Relaxed point defects in Cu2CdSnSe2S2 (C2)

Each is one defect in a periodic cell, named by the atoms that it adds and removes. Nearby atoms may have rearranged, and its site needn't be the most stable one. Unless it was free, the lattice is the bulk crystal's, which may come from another functional.

One interstitial Ge atom (Cd6Cu12GeS12Se12Sn6), loosely relaxed in r2SCAN:
49
Lattice="3.6806 -8.5585 5.1123 3.6806 8.5585 5.1123 -5.1536 0 10.2182" pbc="T T T"
S 0.681 -1.496 1.975
Cu 1.255 -0.017 3.611
Se -0.517 1.419 4.5
Cd 3.642 2.754 5.186
Se 1.678 -1.345 5.624
Se 1.531 4.331 5.688
Cu 0.027 -2.938 6.455
Cu -0.189 2.802 6.486
S 4.246 -4.389 7.046
S -1.548 -1.433 7.023
S 4.369 1.365 7.144
Sn 2.315 -5.751 7.658
Sn 2.361 0.052 7.654
Sn 2.365 5.749 7.655
S 0.378 -4.373 8.164
S 0.479 1.507 8.223
Cu 4.686 -2.892 8.735
Cu -1.192 0.081 8.746
Cu 4.932 2.869 8.743
Se 3.03 -1.407 9.642
Se -3.122 1.475 9.612
Se 3.189 4.317 9.604
Cd 1.015 -2.997 10.198
Cd 7.188 -0.061 10.206
Cd 1.05 2.901 10.319
Cd 1.09 8.411 10.264
Se -0.947 -1.344 10.805
Se 5.166 1.473 10.761
Se -0.951 4.509 10.771
Cu -2.759 -2.932 11.53
Cu -2.689 2.906 11.524
Cu 3.486 -0.069 11.62
S 1.788 -4.355 12.195
S 1.798 1.351 12.198
Sn -0.202 -5.667 12.744
Sn -0.206 0.088 12.785
Ge -1.782 4.704 13.112
S -2.177 -4.324 13.28
S 4.067 -1.471 13.297
S -2.207 1.409 13.269
Cu 2.328 -2.854 13.803
Cu 2.42 2.727 13.878
Sn 0.398 6.764 13.89
Se 0.62 -1.376 14.687
Se 0.675 4.147 14.706
Cd -1.45 -2.903 15.261
Se 2.712 1.411 15.917
Cu 0.901 -0.026 16.679
S 1.212 -1.462 18.36

One interstitial Ge atom (Cd6Cu12GeS12Se12Sn6, charge -2), loosely relaxed in r2SCAN:
49
Lattice="3.6806 -8.5585 5.1123 3.6806 8.5585 5.1123 -5.1536 0 10.2182" pbc="T T T"
S 0.651 -1.409 2.07
Cu 1.197 0.056 3.728
Se -0.598 1.498 4.424
Cd 3.567 8.323 5.025
Se 1.767 -1.362 5.661
Se 1.499 4.383 5.719
Cu -0.026 -2.76 6.435
Cu -0.255 2.803 6.421
S 4.283 1.505 7.098
S 4.814 -4.208 7.238
S -1.68 -1.343 7.194
Sn 2.389 -5.434 7.481
Sn 2.349 0.132 7.66
Sn 2.365 5.778 7.68
S 0.097 -4.351 8.149
S 0.405 1.511 8.197
Cu -1.251 0.1 8.851
Cu 4.961 2.77 8.885
Cu 4.809 -2.622 9
Se -3.209 1.326 9.553
Se 3.226 4.347 9.619
Se 2.915 -1.355 9.665
Cd 0.822 -2.929 10.067
Cd 1.008 2.976 10.233
Se -1.28 4.268 10.329
Cd 1.174 8.416 10.279
Se 5.226 1.316 10.792
Se -1.104 -1.306 10.861
Cu -2.709 2.604 11.494
Cu 3.413 -0.007 11.66
S 1.69 -4.323 12.022
Cu -2.72 -2.761 12.025
S 1.742 1.426 12.223
Ge -1.702 4.898 12.717
Sn 1.101 4.887 12.734
Sn -0.234 -5.654 12.778
Sn -0.23 0.105 12.767
S 4.054 -1.44 13.307
S -2.21 1.407 13.338
S -2.139 -4.322 13.575
Cu 2.259 -2.772 13.575
Cu 2.255 2.655 14.072
Se 0.654 -1.283 14.681
Cd -1.478 3 15.25
Se 0.79 4.261 15.294
Cd -1.252 -2.908 15.514
Se 2.742 1.327 16.003
Cu 0.777 0.085 16.714
S 1.379 -1.414 18.275

One interstitial Ge atom (Cd6Cu12GeS12Se12Sn6, charge -1, atomic moments summing to 0.6 μB), loosely relaxed in r2SCAN:
49
Lattice="3.6806 -8.5585 5.1123 3.6806 8.5585 5.1123 -5.1536 0 10.2182" pbc="T T T"
Cd 0.052 0.101 0.109
S 0.664 -1.392 2.083
Cu 1.214 0.041 3.769
Se -0.62 1.363 4.656
Cd 3.632 2.811 5.161
Se 1.526 -1.385 5.771
Se 1.584 4.365 5.765
Cu -0.179 2.814 6.546
Cu -0.119 -3.015 6.582
S -1.82 -1.586 7.101
S 4.383 1.383 7.152
Ge 4.674 -4.227 7.6
Sn 2.447 0.01 7.71
Sn 2.464 -5.6 7.801
Sn 2.349 5.811 7.759
S 0.488 1.374 8.215
S 0.36 -4.378 8.309
Cu -1.058 -0.214 8.727
Cu 4.934 2.833 8.825
Cu 5.17 -2.5 9.099
Se -2.816 1.161 9.545
Se 3.203 4.303 9.667
Se 3.167 -1.358 9.753
Cd 1.11 2.821 10.236
Cd 1.168 -3.046 10.304
Cd 0.984 8.469 10.341
Se -0.87 -1.437 10.821
Se -0.962 4.331 10.836
Se 5.267 1.516 10.896
Cu -2.827 -2.69 11.497
Cu -2.756 2.623 11.524
Cu 3.524 0.065 11.741
S 1.813 1.467 12.282
S 1.825 -4.363 12.362
Sn -0.165 0.111 12.763
Sn -0.173 5.763 12.791
Sn -0.231 -5.597 13.048
S -2.41 -4.288 13.016
S -2.231 1.411 13.334
S 4.002 -1.426 13.379
Cu 2.341 -2.854 13.978
Cu 2.327 2.827 14.02
Cd -1.687 -2.57 14.775
Se 0.611 -1.297 14.754
Se 0.541 4.337 14.751
S -0.713 -4.749 15.604
Se 2.73 1.558 16.043
Cu 0.972 0.066 16.745
S 1.66 -1.276 18.454

One interstitial Ge atom (Cd6Cu12GeS12Se12Sn6, charge +1, atomic moments summing to 0.6 μB), relaxed in r2SCAN:
49
Lattice="3.6806 -8.5585 5.1123 3.6806 8.5585 5.1123 -5.1536 0 10.2182" pbc="T T T"
Cd -0.011 -0.006 0.104
S 0.697 -1.483 2.027
Cu 1.224 0 3.649
Se -0.526 1.469 4.497
Se 1.475 -1.362 5.661
Se 1.567 4.311 5.714
Cu -0.24 -2.897 6.519
Cu -0.241 2.818 6.495
S 4.012 -4.131 7.006
S -1.968 -1.54 7.113
S 4.342 1.369 7.187
Sn 2.341 0.018 7.627
Sn 2.249 -5.693 7.677
Sn 2.335 5.799 7.727
S 0.361 1.365 8.139
S 0.299 -4.334 8.181
Cu -1.311 -0.076 8.712
Cu 4.925 2.855 8.813
Cu 5.09 -2.377 9.25
Se -3.068 1.399 9.55
Se 3.192 4.317 9.643
Se 3.038 -1.307 9.711
Cd 1.153 2.732 10.138
Cd 1.04 -2.978 10.182
Cd 1.078 8.489 10.255
Se -0.893 4.354 10.603
Se -1.013 -1.414 10.723
Se 5.221 1.468 10.792
Cu -2.201 2.568 11.412
Cu -2.766 -2.858 11.61
Cu 3.47 0.036 11.694
S 1.776 -4.32 12.207
S 1.755 1.419 12.232
Sn -0.152 -0.033 12.695
Sn -0.206 -5.651 12.754
Sn -0.313 5.709 12.781
S -2.22 -4.348 13.244
Ge -2.799 4.147 13.247
S 4.008 -1.402 13.33
S -2.146 1.303 13.295
Cu 2.306 -2.812 13.8
Cu 2.295 2.837 13.91
Se 0.593 -1.371 14.741
Se 0.592 4.318 14.766
Cd -1.599 -2.756 15.093
Cd -1.409 2.717 15.401
Se 2.702 1.498 15.887
Cu 0.9 0.085 16.67
S 1.507 -1.223 18.399

One interstitial Ge atom (Cd12Cu24GeS24Se24Sn12, charge +2), relaxed in r2SCAN:
97
Lattice="1.1038 8.5585 10.2214 -1.1038 8.5585 -10.2214 -12.5148 5.7057 -0.0063" pbc="T T T"
Ge -12.748 15.583 -8.263
S -6.678 9.958 -8.188
S -12.914 12.769 -8.226
S -4.507 12.866 -7.092
Cu -6.161 11.397 -6.504
Cu -12.281 14.163 -6.39
Se -1.642 10.104 -5.665
Se -7.862 12.911 -5.647
Cd -3.708 8.481 -5.087
Cd -9.919 11.335 -5.123
Cd -3.706 14.263 -5.066
Cd -9.868 17.174 -4.962
Se -5.772 10.028 -4.518
Se -12.005 12.84 -4.446
Cu -1.302 5.683 -3.654
Cu -7.532 8.563 -3.668
Cu -1.26 11.425 -3.64
Cu -7.511 14.272 -3.646
S -2.979 7.103 -3.077
S -9.235 9.954 -3.081
S -3 12.79 -3.106
S -9.21 15.664 -3.046
Sn -4.967 5.754 -2.56
Sn -11.246 8.64 -2.594
Sn -4.979 11.455 -2.55
Sn -11.216 14.355 -2.522
S -0.721 4.239 -1.998
S -6.949 7.103 -2.019
S -0.708 9.961 -2.003
S -6.952 12.807 -2.008
Cu -8.607 5.653 -1.462
Cu -8.671 11.427 -1.453
Cu -2.436 2.833 -1.449
Cu -2.412 8.564 -1.432
Cu -2.471 14.22 -1.426
Cu -8.667 17.145 -1.396
Se -10.415 7.125 -0.656
Se -4.171 4.345 -0.577
Se -4.154 10.057 -0.576
Se -10.416 12.904 -0.578
Se -4.172 15.756 -0.576
Se -10.439 18.613 -0.574
Cd -0.143 16.955 -0.199
Cd -6.218 8.511 -0.023
Cd -12.509 11.404 -0.038
Cd -0.009 11.379 0.017
Cd -6.258 14.231 0.006
Cd -6.236 19.91 -0.004
Se -2.14 1.504 0.58
Se -8.338 4.327 0.58
Se -2.085 7.187 0.573
Se -8.279 10.086 0.566
Se -2.096 12.901 0.593
Se -8.346 15.748 0.589
Cu -3.855 5.743 1.422
Cu -9.978 8.66 1.406
Cu -3.852 11.423 1.442
Cu -10.104 14.277 1.436
Cu -3.862 17.13 1.435
Cu -10.072 19.956 1.437
S -5.54 7.143 2.033
S -11.834 10.001 2.037
S -5.552 12.824 2.023
S -11.818 15.657 2.007
Sn -7.441 5.703 2.526
Sn -1.296 8.625 2.536
Sn -1.437 3.024 2.574
Sn -7.536 11.505 2.581
Sn -1.33 14.299 2.588
Sn -7.551 17.162 2.559
S -3.271 9.968 3.091
S -9.541 12.823 3.089
S -3.292 15.676 3.094
S -9.544 18.501 3.099
S -9.407 7.123 3.193
Cu -4.962 8.579 3.698
Cu -11.232 11.435 3.685
Cu -4.992 14.28 3.686
Cu -11.255 17.103 3.664
Se -0.51 7.174 4.491
Se -6.713 10.066 4.529
Se -0.483 12.892 4.542
Se -6.75 15.755 4.538
Cd -2.582 11.365 5.122
Cd -8.837 14.239 5.104
Se -4.684 7.214 5.713
Se -10.921 10.041 5.688
Se -4.663 12.9 5.692
Se -10.94 15.741 5.684
Cu -0.189 8.545 6.475
Cu -6.417 11.423 6.552
S -1.875 9.936 7.12
S -8.14 12.803 7.108
Sn -3.875 8.629 7.683
Sn -10.114 11.457 7.657
S 0.331 7.021 8.09
S -5.864 9.968 8.208
